Relaxed surfaces of Ca2LiBiO (P4/mmm)

Miller indices refer to the conventional cell with roughly a = 4.7 Å, c = 4.3 Å. A slab's termination, or an adsorbate's site, needn't be the most stable one. Unless it was free, the lattice is the bulk crystal's, which may come from another functional.

A (101) slab (10 Bi, 20 Ca, 10 Li and 10 O atoms), relaxed in r2SCAN+rVV10:
50
Lattice="6.5114 0 0 0 9.5379 0 0 0 31.2553" pbc="T T F"
Ca 1.924 0 7.87
Li 4.866 4.769 8.019
Bi 3.331 2.483 8.887
Bi 3.331 7.055 8.887
Li 1.735 4.769 9.018
O 6.377 4.769 9.11
O 0.281 0 9.272
Ca 0.054 2.434 9.262
Ca 0.054 7.104 9.262
Ca 4.71 0 10.665
Ca 4.822 4.769 10.935
Li 1.408 0 10.958
O 2.969 0 12.271
Ca 2.998 2.426 12.336
Ca 2.998 7.112 12.336
Bi 6.25 2.305 12.404
Bi 6.25 7.232 12.404
O 3.206 4.769 12.576
Ca 1.322 0 14.028
Li 4.641 0 14.011
Ca 1.287 4.769 13.96
Li 4.494 4.769 14.084
O 6.05 0 15.642
Bi 2.782 2.384 15.628
Ca 6.037 2.384 15.628
O 6.025 4.769 15.613
Bi 2.782 7.153 15.628
Ca 6.037 7.153 15.628
Li 1.069 0 17.171
Li 0.922 4.769 17.245
Ca 4.241 4.769 17.227
Ca 4.277 0 17.296
O 2.357 0 18.679
Ca 2.565 2.343 18.919
Bi 5.825 2.463 18.851
Bi 5.825 7.074 18.851
Ca 2.565 7.195 18.919
O 2.594 4.769 18.984
Ca 0.741 0 20.32
Li 4.155 4.769 20.298
Ca 0.854 4.769 20.59
Ca 5.509 2.335 21.993
O 5.282 4.769 21.983
Ca 5.509 7.203 21.993
O 5.698 0 22.145
Li 3.828 0 22.238
Bi 2.232 2.286 22.368
Bi 2.232 7.252 22.368
Li 0.697 0 23.236
Ca 3.639 4.769 23.385

A (101) slab (5 Bi, 10 Ca, 5 Li and 5 O atoms), relaxed in r2SCAN+rVV10 with the first 10 atoms held:
25
Lattice="4.7689 0 0 0 6.5114 0 0 0 29.6318" pbc="T T F"
Ca 0 1.272 12.381
Li 0 4.528 12.381
Bi 2.384 2.782 14.004
O 0 6.037 14.004
Ca 2.384 6.037 14.004
Li 0 1.035 15.628
Ca 0 4.291 15.628
O 0 2.545 17.251
Ca 2.384 2.545 17.251
Bi 2.384 5.8 17.251
Ca 2.384 6.288 7.23
Bi 2.384 3.008 7.471
O 0 6.251 7.637
Li 0 1.356 8.422
Ca 0 4.685 9.132
Ca 2.384 2.993 10.755
Bi 2.384 6.255 10.783
O 0 3.122 11.027
Li 0 4.032 18.737
Ca 0 0.824 18.814
Ca 2.384 5.504 20.402
O 0 5.509 20.55
Bi 2.384 2.244 20.716
Li 0 0.483 21.786
Ca 0 3.91 22.131

A (101) slab (5 Bi, 10 Ca, 5 Li and 5 O atoms), relaxed in r2SCAN+rVV10 with the first 10 atoms held:
25
Lattice="4.7689 0 0 0 6.5114 0 0 0 29.6318" pbc="T T F"
Ca 0 1.272 12.381
Li 0 4.528 12.381
Bi 2.384 2.782 14.004
O 0 6.037 14.004
Ca 2.384 6.037 14.004
Li 0 1.035 15.628
Ca 0 4.291 15.628
O 0 2.545 17.251
Ca 2.384 2.545 17.251
Bi 2.384 5.8 17.251
Ca 2.384 6.468 7.31
Bi 2.384 3.171 7.399
O 0 6.425 7.747
Li 0 1.442 8.726
Ca 0 4.794 9.164
Ca 2.384 3.012 10.734
Bi 2.384 6.268 10.822
O 0 3.101 10.961
Li 0 4.027 18.731
Ca 0 0.824 18.814
Ca 2.384 5.505 20.405
O 0 5.515 20.557
Bi 2.384 2.248 20.715
Li 0 0.486 21.789
Ca 0 3.912 22.136

A (112) slab (6 Bi, 12 Ca, 6 Li and 6 O atoms), relaxed in r2SCAN+rVV10:
30
Lattice="6.7443 0 0 0 8.071 0 0 0 26.1341" pbc="T T F"
Ca 4.473 6.762 7.768
Bi 3.379 1.452 8.273
Li 0.176 1.285 8.739
O 3.514 5.336 8.927
Ca 1.804 4.021 9.342
Ca 5.069 3.898 9.578
Bi 0.044 6.559 10.09
O 0.072 2.498 10.261
Li 3.229 6.521 10.419
Ca 5.055 1.008 11.144
Ca 1.756 1.079 11.18
Li 0.097 3.606 12.207
O 3.381 7.682 12.151
Bi 3.363 3.631 12.259
Ca 5.055 6.259 13.036
Ca 1.683 6.3 13.098
Li 3.469 0.882 13.927
Bi 6.735 0.857 13.875
O 0.008 4.877 13.983
Ca 5.128 3.409 14.954
Ca 1.683 3.48 14.99
Li 6.601 6.039 15.715
O 3.444 1.99 15.873
Bi 3.416 6 16.044
Ca 1.697 0.59 16.556
Ca 5.176 0.467 16.792
O 0.142 7.224 17.207
Li 3.548 3.203 17.395
Bi 0.007 3.037 17.861
Ca 1.101 5.798 18.366

A (211) slab (12 Bi, 24 Ca, 12 Li and 12 O atoms), relaxed in r2SCAN+rVV10:
60
Lattice="6.5114 0 0 0.9482 16.1142 0 0 0 26.5515" pbc="T T F"
Ca 2.309 1.502 7.58
Li 3.597 9.48 7.59
Bi 4.208 14.682 8.213
Bi 3.767 6.638 8.276
Ca 0.496 6.749 8.598
Ca 0.897 14.669 8.585
O 3.366 2.733 8.837
O 3.823 10.728 8.829
Ca 5.133 3.969 9.35
Li 2.429 11.813 9.417
Ca 5.509 11.929 9.371
Li 2.129 4.041 9.527
Bi 0.294 1.214 10.224
O 0.591 5.154 10.202
O 0.999 13.186 10.216
Bi 0.663 9.234 10.444
Ca 3.891 9.216 10.414
Ca 3.57 1.176 10.47
Ca 2.756 14.562 11.305
Ca 2.233 6.54 11.368
Li 5.329 6.668 11.513
Li 5.86 14.598 11.52
Ca 0.518 3.802 12.199
Ca 0.954 11.845 12.233
O 4.485 15.856 12.311
Bi 3.801 3.855 12.365
O 3.908 7.834 12.422
Bi 4.22 11.897 12.41
Li 2.395 9.13 13.228
Li 2.046 1.134 13.324
Ca 5.307 1.086 13.256
Ca 5.645 9.177 13.296
O 0.533 2.429 14.13
Bi 1.169 14.48 14.142
Bi 0.64 6.409 14.187
O 0.905 10.522 14.24
Ca 4.435 14.532 14.318
Ca 3.923 6.461 14.353
Li 5.624 3.595 15.038
Li 6.041 11.779 15.032
Ca 2.208 3.723 15.183
Ca 2.633 11.815 15.247
Ca 0.55 1.047 16.137
Bi 3.778 1.029 16.107
Ca 0.871 9.087 16.082
O 3.85 5.109 16.35
Bi 4.147 9.049 16.328
O 4.39 13.192 16.336
Li 2.312 6.222 17.025
Li 2.96 14.565 17.135
Ca 5.819 6.294 17.202
Ca 6.391 14.448 17.18
O 1.075 7.53 17.714
O 1.566 15.65 17.722
Ca 3.945 3.514 17.954
Ca 4.492 11.709 17.967
Bi 0.673 3.625 18.276
Bi 1.181 11.695 18.338
Li 0.844 0.783 18.962
Ca 2.132 8.761 18.971

A (100) slab (3 Bi, 6 Ca, 3 Li and 3 O atoms), relaxed in r2SCAN+rVV10 with the first 5 atoms held:
15
Lattice="4.4335 0 0 0 4.7689 0 0 0 26.9424" pbc="T T F"
O 0 0 12.279
Li 2.217 0 12.279
Ca 0 2.384 12.279
Ca 0 0 14.663
Bi 2.217 2.384 14.663
Ca 0 2.384 7.41
O 0 0 7.625
Li 2.217 0 7.762
Bi 2.217 2.384 9.781
Ca 0 0 9.917
O 0 0 17.039
Ca 0 2.384 17.063
Li 2.217 0 17.174
Ca 0 0 19.437
Bi 2.217 2.384 19.429
